Relaxed point defects in Ge2Y7Li3S8 (P1)

Each is one defect in a periodic cell, named by the atoms that it adds and removes. Nearby atoms may have rearranged, and its site needn't be the most stable one. Unless it was free, the lattice is the bulk crystal's, which may come from another functional.

Li in place of one S atom (Ge6Li10S23Y21, charge +1), loosely relaxed in r2SCAN:
60
Lattice="2.2642 -3.8682 -9.5312 -8.0494 -6.8079 -0.0182 -2.2348 9.6269 -9.5047" pbc="T T T"
S -4.613 0.764 -18.097
Li -2.11 4.509 -18.111
S -1.131 2.501 -17.069
Y -6.831 -0.064 -16.694
Y -3.445 1.647 -15.729
S -2.219 -0.806 -15.167
Y 0.062 3.43 -14.741
Ge -5.687 0.878 -14.278
Li -4.529 -1.506 -13.93
S -2.286 2.738 -13.354
Y -7.985 0.107 -12.852
Y -1.064 0.132 -12.851
Li -3.65 5.192 -12.922
S -6.987 -2.389 -12.409
S -5.821 4.325 -12.365
Y -5.76 -4.86 -11.901
Y -4.594 1.867 -11.86
S -3.344 -0.588 -11.428
S -2.152 6.192 -11.337
Y -2.329 -3.089 -10.908
Y -8.066 3.63 -10.875
Y -1.153 3.663 -10.862
S -6.895 1.093 -10.521
S 0.002 1.134 -10.499
Li -5.663 -1.449 -10.095
Li 1.198 -1.39 -10.042
Li -4.528 5.305 -9.839
Ge -4.616 -3.859 -9.567
Ge 2.203 -3.831 -9.506
Ge -3.449 2.902 -9.525
Y -3.487 -6.347 -9.117
Y -2.317 0.422 -9.075
Y -9.152 0.395 -9.036
S -8.036 -2.135 -8.577
S -1.157 -2.073 -8.583
Li -6.771 -4.737 -8.278
Li -5.601 1.982 -8.188
S -5.721 -7.14 -7.615
S -4.552 -0.4 -7.553
Y -3.434 -2.922 -7.21
Y -2.263 3.839 -7.155
S -2.292 -5.491 -6.765
S -8.003 1.258 -6.674
S -1.158 1.315 -6.683
Y 0.03 -1.042 -6.305
Y -6.886 -1.237 -6.248
Li -0.54 -4.079 -6.004
S -5.658 -3.674 -5.689
Y -4.593 -6.236 -5.275
Y -3.38 0.503 -5.245
Ge -2.093 -2.124 -4.78
Ge -9.117 -2.001 -4.774
Li -7.977 -4.369 -4.275
S -6.876 -6.968 -3.852
S -5.659 -0.256 -3.85
Y -4.496 -2.786 -3.377
S -2.345 1.495 -2.889
Y -1.123 -0.947 -2.369
S -6.787 -3.483 -1.944
S -3.446 -1.779 -1.031

Li in place of one S atom (Ge6Li10S23Y21, charge +3), loosely relaxed in r2SCAN:
60
Lattice="2.2642 -3.8682 -9.5312 -8.0494 -6.8079 -0.0182 -2.2348 9.6269 -9.5047" pbc="T T T"
Ge -0.079 5.532 -18.896
S -4.675 0.719 -18.083
Y -6.883 -0.125 -16.641
Y -3.488 1.593 -15.708
S -2.203 -0.809 -15.169
S -1.085 5.963 -15.142
Y 0.122 3.53 -14.615
Ge -6.89 -5.827 -14.301
Ge -5.646 0.872 -14.263
Li -3.374 5.178 -13.928
Li -4.521 -1.514 -13.818
S -2.255 2.694 -13.391
S -3.454 -4.134 -13.308
Y -7.949 0.116 -12.836
Y -1.092 0.138 -12.818
S -0.105 -2.386 -12.374
S -5.893 4.297 -12.358
S -6.952 -2.389 -12.341
Y -4.53 1.935 -11.876
Y -5.776 -4.901 -11.819
S -4.602 -7.398 -11.401
S -3.36 -0.574 -11.382
S -2.095 6.222 -11.285
Y -2.351 -3.124 -10.876
Y -8.167 3.605 -10.866
Y -1.15 3.713 -10.825
S -6.782 1.156 -10.558
S -0.055 1.154 -10.469
Li -5.16 4.879 -10.194
Li -5.48 -1.437 -10.034
Li 1.109 -1.512 -9.893
Ge -4.623 -3.886 -9.515
Ge -3.476 3.037 -9.429
Li -3.681 6.955 -9.432
Y -3.516 -6.369 -9.053
Y -8.739 0.366 -9.071
Y -2.342 0.449 -9.057
S -1.191 -2.064 -8.558
S -8.016 -2.197 -8.518
Li -6.789 -4.832 -8.248
Li -5.526 2.061 -7.969
Li -0.139 -4.205 -7.865
S -5.767 -7.22 -7.563
S -4.572 -0.395 -7.556
Y -3.46 -2.942 -7.145
Y -2.136 3.655 -7.045
S -2.273 -5.522 -6.707
S -1.163 1.232 -6.656
S -7.955 1.24 -6.607
Y -6.859 -1.254 -6.197
Y -0.034 -1.19 -6.196
S -5.685 -3.708 -5.647
Y -4.63 -6.235 -5.271
Y -3.453 0.483 -5.199
Ge -2.247 -2.032 -4.74
Li -8.033 -4.429 -4.298
S -6.913 -6.998 -3.839
Y -4.552 -2.797 -3.325
Y -1.166 -0.963 -2.408
S -3.434 -1.872 -0.953

Li in place of one S atom (Ge6Li10S23Y21, charge +2, atomic moments summing to 0.4 μB), relaxed in r2SCAN:
60
Lattice="2.2642 -3.8682 -9.5312 -8.0494 -6.8079 -0.0182 -2.2348 9.6269 -9.5047" pbc="T T T"
S -4.584 0.772 -18.113
S -1.136 2.512 -17.066
Y -6.758 -0.049 -16.727
Y -3.434 1.65 -15.726
S -2.22 -0.807 -15.174
Y 0.085 3.379 -14.735
Ge -5.698 0.863 -14.281
Li -4.528 -1.515 -13.924
S -2.284 2.747 -13.365
Li -3.658 5.189 -12.898
Y -7.933 0.128 -12.772
Y -1.069 0.122 -12.843
S -6.99 -2.393 -12.426
S -5.827 4.326 -12.363
Y -5.757 -4.869 -11.891
Y -4.582 1.877 -11.855
S -3.348 -0.59 -11.433
S -2.14 6.197 -11.337
Y -2.333 -3.09 -10.909
Y -8.07 3.635 -10.877
Y -1.142 3.662 -10.858
S -6.886 1.101 -10.496
S 0 1.133 -10.496
Li -5.658 -1.451 -10.093
Li 1.193 -1.387 -10.039
Li -4.521 5.313 -9.833
Ge -4.62 -3.86 -9.569
Ge 2.2 -3.822 -9.481
Ge -3.451 2.91 -9.535
Y -3.49 -6.341 -9.136
Y -2.32 0.426 -9.089
Y -9.152 0.396 -9.018
Li 0.102 -5.116 -8.62
S -8.039 -2.131 -8.578
S -1.155 -2.075 -8.573
Li -6.775 -4.74 -8.278
Li -5.593 1.984 -8.182
S -5.716 -7.164 -7.605
S -4.552 -0.393 -7.554
Y -3.45 -2.916 -7.218
Y -2.268 3.841 -7.161
S -2.312 -5.503 -6.783
S -8.014 1.257 -6.66
S -1.169 1.331 -6.692
Y -6.873 -1.245 -6.259
Y 0.001 -0.978 -6.32
Li -0.619 -4.075 -6.017
S -5.658 -3.685 -5.694
Y -4.592 -6.234 -5.278
Y -3.397 0.508 -5.241
Ge -2.072 -2.124 -4.793
Ge -9.107 -2.015 -4.771
Li -7.975 -4.38 -4.274
S -6.873 -6.986 -3.854
S -5.658 -0.263 -3.85
Y -4.507 -2.793 -3.38
S -2.347 1.488 -2.886
Y -1.127 -0.948 -2.366
S -6.793 -3.49 -1.95
S -3.447 -1.784 -1.046

Li in place of one Ge atom (Ge5Li10S24Y21, charge +3), relaxed in r2SCAN:
60
Lattice="2.2642 -3.8682 -9.5312 -8.0494 -6.8079 -0.0182 -2.2348 9.6269 -9.5047" pbc="T T T"
Li -2.589 4.452 -17.431
S -1.121 2.524 -17.127
Y -6.708 -0.117 -16.578
Y -3.407 1.602 -15.732
S -1.015 5.954 -15.313
S -2.196 -0.81 -15.161
Y 0.044 3.408 -14.769
Ge -5.651 0.865 -14.262
Li -3.362 5.212 -13.857
Li -4.475 -1.49 -13.749
S -2.266 2.656 -13.367
Y -7.959 0.069 -12.866
Y -1.052 0.122 -12.849
S -6.982 -2.405 -12.422
S -5.849 4.319 -12.378
S -0.023 -2.393 -12.322
Y -5.742 -4.812 -11.914
Y -4.564 1.878 -11.841
S -3.34 -0.604 -11.414
S -2.175 6.209 -11.389
Y -2.355 -3.126 -10.916
Y -7.999 3.624 -10.905
Y -1.189 3.658 -10.905
S -6.952 1.124 -10.51
S -0.002 1.183 -10.509
Li 1.312 -0.781 -10.309
Li -5.618 -1.473 -10.026
Li -4.438 5.332 -10.022
Ge -4.617 -3.897 -9.534
Ge -3.445 2.896 -9.515
Y -3.489 -6.369 -9.09
Y -9.165 0.314 -9.063
Y -2.297 0.417 -9.072
Li 1.063 -3.119 -9.004
S -1.095 -2.165 -8.595
S -8.047 -2.1 -8.62
S -6.878 4.581 -8.599
Li -6.814 -4.774 -8.232
Li -5.607 1.932 -8.234
S -5.748 -7.338 -7.67
S -4.525 -0.43 -7.564
Y -3.438 -2.974 -7.171
Y -2.219 3.796 -7.144
S -8.028 1.213 -6.769
S -2.36 -5.545 -6.684
S -1.121 1.265 -6.697
Y -6.86 -1.256 -6.253
Y -0.01 -1.2 -6.24
S -5.66 -3.716 -5.674
Y -4.621 -6.265 -5.272
Y -3.398 0.525 -5.248
Ge -9.082 -2.027 -4.766
Ge -2.223 -2.01 -4.749
Li -8.044 -4.46 -4.39
S -6.912 -7.011 -3.814
S -5.68 -0.247 -3.847
Y -4.536 -2.781 -3.339
Y -1.184 -1.023 -2.426
S -6.812 -3.543 -1.89
S -3.38 -1.763 -0.934

Li in place of one Ge atom (Ge5Li10S24Y21, charge +5), relaxed in r2SCAN:
60
Lattice="2.2642 -3.8682 -9.5312 -8.0494 -6.8079 -0.0182 -2.2348 9.6269 -9.5047" pbc="T T T"
S -4.639 0.801 -18.075
S -1.134 2.543 -17.193
Y -6.93 -0.063 -16.87
Y -3.274 1.781 -15.948
S -2.323 -0.694 -15.241
S -0.948 6.07 -15.213
Y -0.012 3.478 -14.835
Li -4.283 -1.877 -14.5
Li -3.621 5.16 -13.866
S -3.5 -3.984 -13.368
S -2.38 2.683 -13.442
Y -1.113 0.183 -12.894
Y -8.161 0.04 -12.797
S -7.063 -2.389 -12.517
S -5.807 4.323 -12.496
S -0.068 -2.312 -12.445
Y -5.808 -4.971 -11.9
Y -4.536 1.983 -11.788
Li -4.956 -2.065 -11.723
S -3.343 -0.48 -11.459
S -2.221 6.182 -11.411
Y -8.011 3.652 -10.956
Y -2.245 -3.09 -10.89
Y -1.152 3.663 -10.895
S -6.869 1.069 -10.628
S -1.19 -5.613 -10.505
S -0.044 1.15 -10.516
Li 1.181 -1.373 -10.17
Li -4.447 5.409 -10.097
Ge 2.215 -3.791 -9.592
Ge -4.664 -3.739 -9.618
Ge -3.481 2.952 -9.54
Li -5.884 -1.217 -9.411
Y -3.538 -6.292 -9.099
Y -9.166 0.404 -9.117
Y -2.306 0.428 -9.042
S -8.079 -2.097 -8.595
S -1.178 -2.076 -8.594
Li -6.873 -4.698 -8.359
Li 0.043 -4.657 -8.335
Li -5.653 2.102 -8.217
S -5.725 -7.153 -7.558
S -4.6 -0.336 -7.552
Y -3.448 -2.868 -7.2
Y -2.233 3.836 -7.156
S -8.029 1.346 -6.748
S -1.164 1.329 -6.699
S -2.441 -5.523 -6.647
Y -0.028 -1.173 -6.283
Y -6.914 -1.18 -6.225
S -5.709 -3.589 -5.671
Y -4.786 -5.985 -5.344
Y -3.406 0.572 -5.256
Ge -9.159 -1.964 -4.804
Ge -2.26 -1.953 -4.773
Li -8.216 -4.413 -4.352
S -6.838 -7.039 -3.875
Y -4.536 -2.705 -3.318
Y -1.193 -0.93 -2.393
S -6.802 -3.475 -1.91

Li in place of one Ge atom (Ge5Li10S24Y21, charge +4, atomic moments summing to 0.4 μB), loosely relaxed in r2SCAN:
60
Lattice="2.2642 -3.8682 -9.5312 -8.0494 -6.8079 -0.0182 -2.2348 9.6269 -9.5047" pbc="T T T"
S -1.105 2.552 -17.156
Y -6.588 -0.122 -16.5
Y -3.376 1.638 -15.731
S -0.975 5.987 -15.4
S -2.207 -0.798 -15.175
Y 0.054 3.424 -14.786
Ge -5.619 0.881 -14.224
Li -3.511 5.139 -13.884
Li -4.464 -1.484 -13.668
S -2.264 2.678 -13.373
Y -7.964 0.071 -12.869
Y -1.077 0.132 -12.864
S -6.992 -2.4 -12.433
S -5.8 4.332 -12.419
S -0.035 -2.4 -12.337
Y -5.759 -4.817 -11.913
Y -4.538 1.878 -11.827
S -3.346 -0.606 -11.403
S -2.169 6.232 -11.363
Y -7.884 3.658 -10.952
Y -2.36 -3.131 -10.908
Y -1.188 3.646 -10.92
Li 1.167 -0.959 -10.573
S -6.963 1.14 -10.51
S -0.004 1.163 -10.515
Li -5.567 -1.456 -9.985
Li -4.374 5.363 -10.016
Ge -4.62 -3.909 -9.535
Ge -3.439 2.905 -9.516
Y -3.528 -6.39 -9.093
Y -2.292 0.416 -9.063
Y -9.094 0.204 -9.043
S -8.012 -2.16 -8.616
S -1.11 -2.159 -8.577
S -6.855 4.58 -8.604
Li 1.122 -2.847 -8.459
Li -6.872 -4.731 -8.321
Li -5.58 1.937 -8.208
Li -0.422 -5.177 -8.097
S -5.746 -7.436 -7.665
S -4.538 -0.437 -7.57
Y -3.443 -2.977 -7.18
Y -2.222 3.784 -7.142
S -8.007 1.195 -6.783
S -2.362 -5.541 -6.695
S -1.126 1.274 -6.687
Y -6.86 -1.276 -6.23
Y -0.04 -1.159 -6.195
S -5.669 -3.728 -5.676
Y -4.621 -6.266 -5.298
Y -3.428 0.539 -5.264
Ge -9.101 -2.024 -4.769
Ge -2.25 -2.009 -4.737
Li -8.038 -4.451 -4.448
S -6.913 -7.004 -3.786
S -5.689 -0.242 -3.843
Y -4.567 -2.773 -3.346
Y -1.218 -1.037 -2.449
S -6.826 -3.58 -1.888
S -3.4 -1.778 -0.951

Li in place of one Y atom (Ge6Li10S24Y20, charge -2), loosely relaxed in r2SCAN:
60
Lattice="2.2642 -3.8682 -9.5312 -8.0494 -6.8079 -0.0182 -2.2348 9.6269 -9.5047" pbc="T T T"
S -4.647 0.768 -18.105
S -1.139 2.506 -17.093
Y -6.875 -0.093 -16.658
Y -3.465 1.637 -15.751
S -2.227 -0.791 -15.178
S -1.076 5.98 -15.14
Y -0.016 3.416 -14.718
Ge -5.691 0.878 -14.253
Li -4.676 -1.548 -13.807
Li -3.281 5.3 -13.674
S -2.304 2.624 -13.436
Y -7.968 0.046 -12.807
Y -1.095 0.162 -12.84
S -6.982 -2.416 -12.394
S -0.132 -2.38 -12.4
S -5.801 4.369 -12.377
Y -5.833 -4.855 -11.859
Y -4.538 1.936 -11.85
S -3.377 -0.592 -11.417
S -2.21 6.215 -11.394
Y -2.396 -3.083 -10.889
Y -8.069 3.628 -10.868
Li -1.095 3.573 -10.778
S -1.222 -5.613 -10.497
S 0.042 0.979 -10.468
S -6.887 1.108 -10.493
Li -5.801 -1.501 -10.097
Li 1.164 -1.324 -10.087
Li -4.367 5.303 -10.03
Ge -4.668 -3.862 -9.525
Ge 2.208 -3.797 -9.512
Ge -3.414 2.907 -9.539
Y -3.533 -6.336 -9.076
Y -9.196 0.348 -9.096
Y -2.3 0.478 -9.096
S -1.224 -2.114 -8.566
S -8.013 -2.091 -8.538
Li -6.92 -4.812 -8.362
Li -5.531 1.94 -8.276
Li 0.044 -4.771 -8.248
S -5.769 -7.161 -7.556
S -4.567 -0.399 -7.547
Y -3.464 -2.943 -7.151
Y -2.233 3.832 -7.223
S -2.371 -5.499 -6.72
S -8.068 1.246 -6.674
S -1.134 1.277 -6.677
Y -6.915 -1.228 -6.248
Y -0.044 -1.206 -6.247
S -5.679 -3.68 -5.625
Y -4.613 -6.254 -5.245
Y -3.431 0.547 -5.245
Ge -9.125 -2.025 -4.753
Ge -2.257 -1.974 -4.752
Li -8.012 -4.413 -4.394
S -6.91 -6.99 -3.849
S -5.726 -0.226 -3.825
Y -4.534 -2.764 -3.317
Y -1.163 -0.977 -2.327
S -6.804 -3.486 -1.904

Li in place of one Y atom (Ge6Li10S24Y20, charge -1, atomic moments summing to 0.5 μB), loosely relaxed in r2SCAN:
60
Lattice="2.2642 -3.8682 -9.5312 -8.0494 -6.8079 -0.0182 -2.2348 9.6269 -9.5047" pbc="T T T"
S -4.628 0.752 -18.095
S -1.14 2.485 -17.078
Y -6.883 -0.105 -16.672
Y -3.462 1.652 -15.756
S -1.076 5.966 -15.14
Y -0.006 3.428 -14.709
Ge -5.697 0.875 -14.257
Li -4.714 -1.568 -13.795
Li -3.279 5.315 -13.649
S -2.318 2.63 -13.386
S -3.456 -4.077 -13.348
Y -1.1 0.148 -12.854
Y -7.979 0.047 -12.811
S -6.979 -2.414 -12.394
S -0.137 -2.374 -12.397
S -5.801 4.358 -12.377
Y -5.826 -4.846 -11.855
Y -4.583 1.91 -11.904
S -3.36 -0.573 -11.412
S -2.209 6.194 -11.388
Y -2.387 -3.098 -10.886
Y -8.071 3.63 -10.875
Li -1.008 3.661 -10.727
S -1.226 -5.619 -10.497
S -0.002 1.024 -10.482
S -6.899 1.101 -10.502
Li -5.824 -1.52 -10.092
Li 1.165 -1.337 -10.096
Li -4.383 5.367 -10.054
Ge -4.661 -3.861 -9.53
Ge 2.204 -3.809 -9.52
Ge -3.436 2.947 -9.542
Y -3.531 -6.346 -9.071
Y -9.201 0.352 -9.093
Y -2.274 0.404 -9.073
S -1.21 -2.121 -8.558
S -7.999 -2.092 -8.539
Li -6.898 -4.81 -8.365
Li -5.622 1.902 -8.295
Li 0.038 -4.78 -8.249
S -5.771 -7.17 -7.56
S -4.558 -0.384 -7.559
Y -3.46 -2.955 -7.151
Y -2.177 3.854 -7.166
S -2.37 -5.506 -6.717
S -8.061 1.24 -6.676
S -1.138 1.271 -6.697
Y -6.902 -1.216 -6.239
Y -0.03 -1.218 -6.227
S -4.464 3.082 -5.731
S -5.685 -3.672 -5.635
Y -4.629 -6.237 -5.249
Y -3.425 0.541 -5.237
Ge -2.257 -1.977 -4.757
Ge -9.11 -2.02 -4.75
Li -7.999 -4.416 -4.388
S -6.917 -6.99 -3.844
Y -4.539 -2.765 -3.323
Y -1.176 -0.979 -2.332
S -6.812 -3.48 -1.905

Y in place of one S atom (Ge6Li9S23Y22, charge +3), relaxed in r2SCAN:
60
Lattice="2.2642 -3.8682 -9.5312 -8.0494 -6.8079 -0.0182 -2.2348 9.6269 -9.5047" pbc="T T T"
Ge -0.018 5.75 -18.896
S -4.609 0.817 -18.01
Y -6.835 -0.07 -16.57
S -5.745 -2.604 -16.081
Y -3.444 1.651 -15.577
S -2.245 -0.819 -15.07
S -0.969 6.041 -15.073
Y 0.051 3.515 -14.585
Ge -6.916 -5.818 -14.218
Ge -5.657 0.924 -14.155
Li -4.49 -1.465 -13.733
S -3.458 -4.114 -13.261
S -2.3 2.767 -13.233
Li -3.559 5.123 -12.846
Y -7.947 0.126 -12.725
Y -1.115 0.144 -12.75
S -6.998 -2.387 -12.281
S -0.123 -2.364 -12.302
S -5.785 4.384 -12.141
Y -5.79 -4.891 -11.782
Y -4.579 1.872 -11.739
S -4.59 -7.374 -11.382
S -3.389 -0.58 -11.315
S -2.222 6.18 -11.163
Y -2.417 -3.071 -10.825
Y -8.099 3.608 -10.802
Y -1.113 3.655 -10.721
S -1.233 -5.62 -10.435
S -6.872 1.123 -10.4
S -0.038 1.125 -10.383
Li 1.099 -1.473 -10.017
Li -5.581 -1.379 -9.952
Y -4.591 5.419 -9.803
Ge -4.692 -3.836 -9.463
Ge -3.458 2.922 -9.392
Y -3.627 -6.333 -9.013
Y -2.305 0.383 -8.958
Y -9.007 0.406 -8.941
Li -0.149 -4.422 -8.508
S -1.185 -2.145 -8.481
S -8.063 -2.141 -8.429
Li -6.795 -4.789 -8.086
Li -5.582 2.017 -7.952
S -4.576 -0.375 -7.474
S -5.749 -7.164 -7.447
Y -3.526 -2.91 -7.094
Y -2.212 3.744 -6.981
S -2.39 -5.532 -6.717
S -1.191 1.258 -6.578
Y -6.902 -1.215 -6.127
Y 0.012 -1.126 -6.127
Li -0.927 -4.113 -5.77
S -5.711 -3.688 -5.568
Y -4.615 -6.201 -5.149
Y -3.433 0.487 -5.118
Ge -2.192 -2.099 -4.66
Li -8.082 -4.414 -4.22
S -6.906 -6.974 -3.741
Y -4.579 -2.753 -3.277
Y -1.163 -0.923 -2.26

Y in place of one S atom (Ge6Li9S23Y22, charge +5), relaxed in r2SCAN:
60
Lattice="2.2642 -3.8682 -9.5312 -8.0494 -6.8079 -0.0182 -2.2348 9.6269 -9.5047" pbc="T T T"
Ge -0.033 5.687 -18.875
S -4.583 0.801 -17.996
Y -6.852 -0.072 -16.571
S -5.744 -2.581 -16.084
Y -3.5 1.63 -15.524
S -2.217 -0.788 -15.095
S -0.965 6.035 -15.045
Y 0.118 3.587 -14.5
Ge -6.928 -5.783 -14.24
Ge -5.681 0.923 -14.136
Li -4.519 -1.47 -13.683
S -3.465 -4.107 -13.264
S -2.29 2.779 -13.255
Li -3.537 5.09 -12.886
Y -1.107 0.145 -12.751
Y -7.962 0.148 -12.706
S -0.131 -2.371 -12.292
S -6.955 -2.352 -12.226
S -5.796 4.372 -12.188
Y -5.799 -4.882 -11.774
Y -4.559 1.87 -11.747
S -4.616 -7.376 -11.38
S -3.378 -0.551 -11.303
S -2.225 6.169 -11.149
Y -2.428 -3.072 -10.842
Y -8.141 3.632 -10.796
Y -1.089 3.668 -10.706
S -1.243 -5.624 -10.439
S -0.053 1.13 -10.388
S -6.841 1.152 -10.406
Li 1.085 -1.493 -9.987
Li -5.599 -1.385 -9.939
Y -4.665 5.358 -9.945
Ge -4.686 -3.849 -9.463
Ge -3.459 2.968 -9.345
Y -3.625 -6.347 -9.019
Y -8.911 0.405 -8.969
Y -2.306 0.364 -8.956
Li -0.213 -4.409 -8.518
S -1.195 -2.123 -8.472
S -8.054 -2.151 -8.433
Li -6.802 -4.817 -8.127
Li -5.597 2.047 -7.941
S -5.752 -7.177 -7.466
S -4.576 -0.371 -7.467
Y -3.53 -2.906 -7.114
Y -2.134 3.629 -6.95
S -2.338 -5.554 -6.734
S -1.158 1.22 -6.573
Y -6.896 -1.197 -6.144
Y 0.014 -1.143 -6.127
Li -0.933 -4.078 -5.792
S -5.721 -3.677 -5.58
Y -4.643 -6.189 -5.193
Y -3.436 0.497 -5.119
Ge -2.202 -2.105 -4.657
Li -8.04 -4.388 -4.173
S -6.897 -6.977 -3.736
Y -4.615 -2.744 -3.295
Y -1.181 -0.936 -2.273

Y in place of one Ge atom (Ge5Li9S24Y22, charge +3), loosely relaxed in r2SCAN:
60
Lattice="2.2642 -3.8682 -9.5312 -8.0494 -6.8079 -0.0182 -2.2348 9.6269 -9.5047" pbc="T T T"
Ge -0.102 5.718 -18.897
S -4.752 0.7 -17.924
S -1.163 2.494 -16.946
Y -7.008 -0.116 -16.629
S -5.78 -2.568 -16.034
Y -3.413 1.705 -15.726
S -2.379 -0.8 -15.074
S -1.09 5.986 -15.045
Y -0.052 3.414 -14.634
Ge 1.14 0.913 -14.185
Li -3.434 5.206 -13.875
Y -4.606 -1.623 -13.676
S -3.497 -4.099 -13.261
S -2.361 2.649 -13.278
Y -8.075 0.098 -12.739
Y -1.108 0.129 -12.733
S -6.95 -2.364 -12.338
S -0.145 -2.388 -12.294
S -5.926 4.238 -12.309
Y -4.602 1.866 -11.776
Y -5.823 -4.97 -11.736
S -3.446 -0.611 -11.376
S -4.621 -7.397 -11.338
S -2.126 6.19 -11.284
Y -2.389 -3.156 -10.788
Y -8.232 3.586 -10.843
Y -1.194 3.645 -10.761
S -6.897 1.084 -10.458
S -1.203 -5.756 -10.37
S -0.083 1.115 -10.377
Li 1.059 -1.499 -9.975
Li -5.405 4.407 -10.019
Li -5.734 -1.431 -9.744
Li -3.87 6.237 -9.688
Ge -4.678 -3.879 -9.452
Ge -3.515 2.924 -9.46
Y -3.589 -6.383 -8.977
Y -2.361 0.386 -8.958
Y -9.067 0.374 -8.946
S -8.06 -2.168 -8.484
S -1.229 -2.134 -8.493
Li -6.885 -4.774 -8.158
Li -5.649 1.881 -8.156
Li -0.074 -4.633 -8.102
S -4.637 -0.406 -7.494
S -5.803 -7.216 -7.437
Y -3.494 -2.949 -7.084
Y -2.243 3.804 -7.067
S -1.216 1.279 -6.595
S -2.446 -5.569 -6.541
Y -0.114 -1.217 -6.17
Y -6.917 -1.264 -6.124
S -5.748 -3.73 -5.587
Y -4.75 -6.143 -5.2
Y -3.42 0.493 -5.156
Ge -2.317 -2.029 -4.651
Li -8.155 -4.445 -4.28
S -6.934 -7.052 -3.786
Y -4.602 -2.802 -3.224
Y -1.241 -0.968 -2.273

Y in place of one Ge atom (Ge5Li9S24Y22, charge +5), relaxed in r2SCAN:
60
Lattice="2.2642 -3.8682 -9.5312 -8.0494 -6.8079 -0.0182 -2.2348 9.6269 -9.5047" pbc="T T T"
S -4.8 0.803 -17.938
S -1.176 2.5 -17.04
Y -7.027 -0.068 -16.659
S -5.746 -2.53 -16.063
Y -3.411 1.735 -15.79
S -2.389 -0.785 -15.099
S -1.069 6.021 -15.036
Y -0.047 3.447 -14.71
Ge -6.908 -5.845 -14.238
Li -3.44 5.222 -13.803
Y -4.611 -1.624 -13.707
S -3.5 -4.065 -13.297
S -2.339 2.661 -13.33
Y -1.074 0.136 -12.766
Y -8.081 0.143 -12.734
S -6.953 -2.312 -12.395
S -0.147 -2.372 -12.323
S -5.92 4.26 -12.262
Y -5.827 -4.9 -11.77
Y -4.544 1.9 -11.841
S -4.634 -7.304 -11.354
S -3.459 -0.596 -11.433
S -2.144 6.202 -11.297
Y -2.36 -3.139 -10.764
Y -1.153 3.681 -10.797
S -6.908 1.246 -10.493
S -1.246 -5.669 -10.39
S -0.082 1.152 -10.421
Li 1.04 -1.417 -9.929
Li -5.726 3.601 -9.856
Li -4.061 5.705 -9.84
Li -5.686 -1.36 -9.749
Ge -4.694 -3.82 -9.467
Ge -3.464 2.915 -9.482
Ge 2.098 -3.859 -9.398
Y -3.602 -6.317 -8.989
Y -9.127 0.436 -8.993
Y -2.33 0.411 -8.965
S -8.069 -2.102 -8.511
S -1.237 -2.08 -8.509
Li -6.878 -4.751 -8.153
Li -0.057 -4.744 -8.138
Li -5.448 1.863 -7.779
S -4.605 -0.401 -7.489
S -5.797 -7.17 -7.429
Y -3.487 -2.936 -7.079
Y -2.246 3.837 -7.075
S -1.204 1.298 -6.626
S -2.443 -5.539 -6.545
Y -6.917 -1.27 -6.17
Y -0.09 -1.209 -6.166
S -5.734 -3.68 -5.549
Y -4.744 -6.111 -5.192
Y -3.397 0.5 -5.157
Ge -2.3 -2.009 -4.656
Li -8.154 -4.422 -4.324
S -6.958 -7.021 -3.802
Y -4.562 -2.804 -3.197
Y -1.28 -0.967 -2.256
Y -6.108 -5.947 -1.408

Y in place of one Li atom (Ge6Li8S24Y22, charge +2), loosely relaxed in r2SCAN:
60
Lattice="2.2642 -3.8682 -9.5312 -8.0494 -6.8079 -0.0182 -2.2348 9.6269 -9.5047" pbc="T T T"
S -4.601 0.735 -18.101
S -1.136 2.499 -17.065
Y -6.859 -0.088 -16.668
Y -3.455 1.655 -15.753
S -2.253 -0.799 -15.175
S -1.059 5.974 -15.154
Y 0.008 3.432 -14.769
Ge -5.664 0.88 -14.258
Li -4.545 -1.537 -14.001
Li -3.367 5.267 -13.877
S -2.269 2.662 -13.353
Y -7.99 0.123 -12.887
Y -1.094 0.127 -12.848
S -0.13 -2.364 -12.401
S -5.816 4.357 -12.378
S -6.971 -2.389 -12.329
Y -5.778 -4.932 -11.896
Y -4.587 1.949 -11.88
S -4.551 -7.353 -11.425
S -3.409 -0.605 -11.36
S -2.186 6.183 -11.398
Y -2.306 -3.127 -10.892
Y -8.075 3.641 -10.886
Y -1.25 3.647 -10.901
S -1.211 -5.639 -10.5
S -6.886 1.09 -10.486
S -0.024 1.134 -10.498
Y -5.741 -1.421 -9.985
Li 1.2 -1.386 -10.044
Li -4.493 5.324 -10.037
Ge -4.629 -3.906 -9.528
Ge 2.207 -3.803 -9.526
Ge -3.472 2.903 -9.502
Y -3.478 -6.415 -9.061
Y -9.263 0.412 -9.048
Y -2.269 0.449 -9.045
S -8.044 -2.119 -8.596
S -1.189 -2.1 -8.58
Li -6.841 -4.816 -8.255
Li 0.045 -4.778 -8.234
Li -5.65 2.029 -8.186
S -5.756 -7.159 -7.586
S -4.616 -0.422 -7.614
Y -3.407 -2.974 -7.116
Y -2.289 3.813 -7.133
S -2.35 -5.497 -6.714
S -8.032 1.232 -6.684
S -1.166 1.292 -6.673
Y -0.025 -1.195 -6.252
Y -6.907 -1.235 -6.164
S -5.682 -3.686 -5.656
Y -4.621 -6.242 -5.254
Y -3.42 0.532 -5.224
Ge -9.143 -2.01 -4.758
Ge -2.254 -1.958 -4.76
Li -7.979 -4.398 -4.36
S -6.918 -6.994 -3.847
S -5.726 -0.229 -3.823
Y -4.526 -2.777 -3.332
Y -1.164 -0.963 -2.339
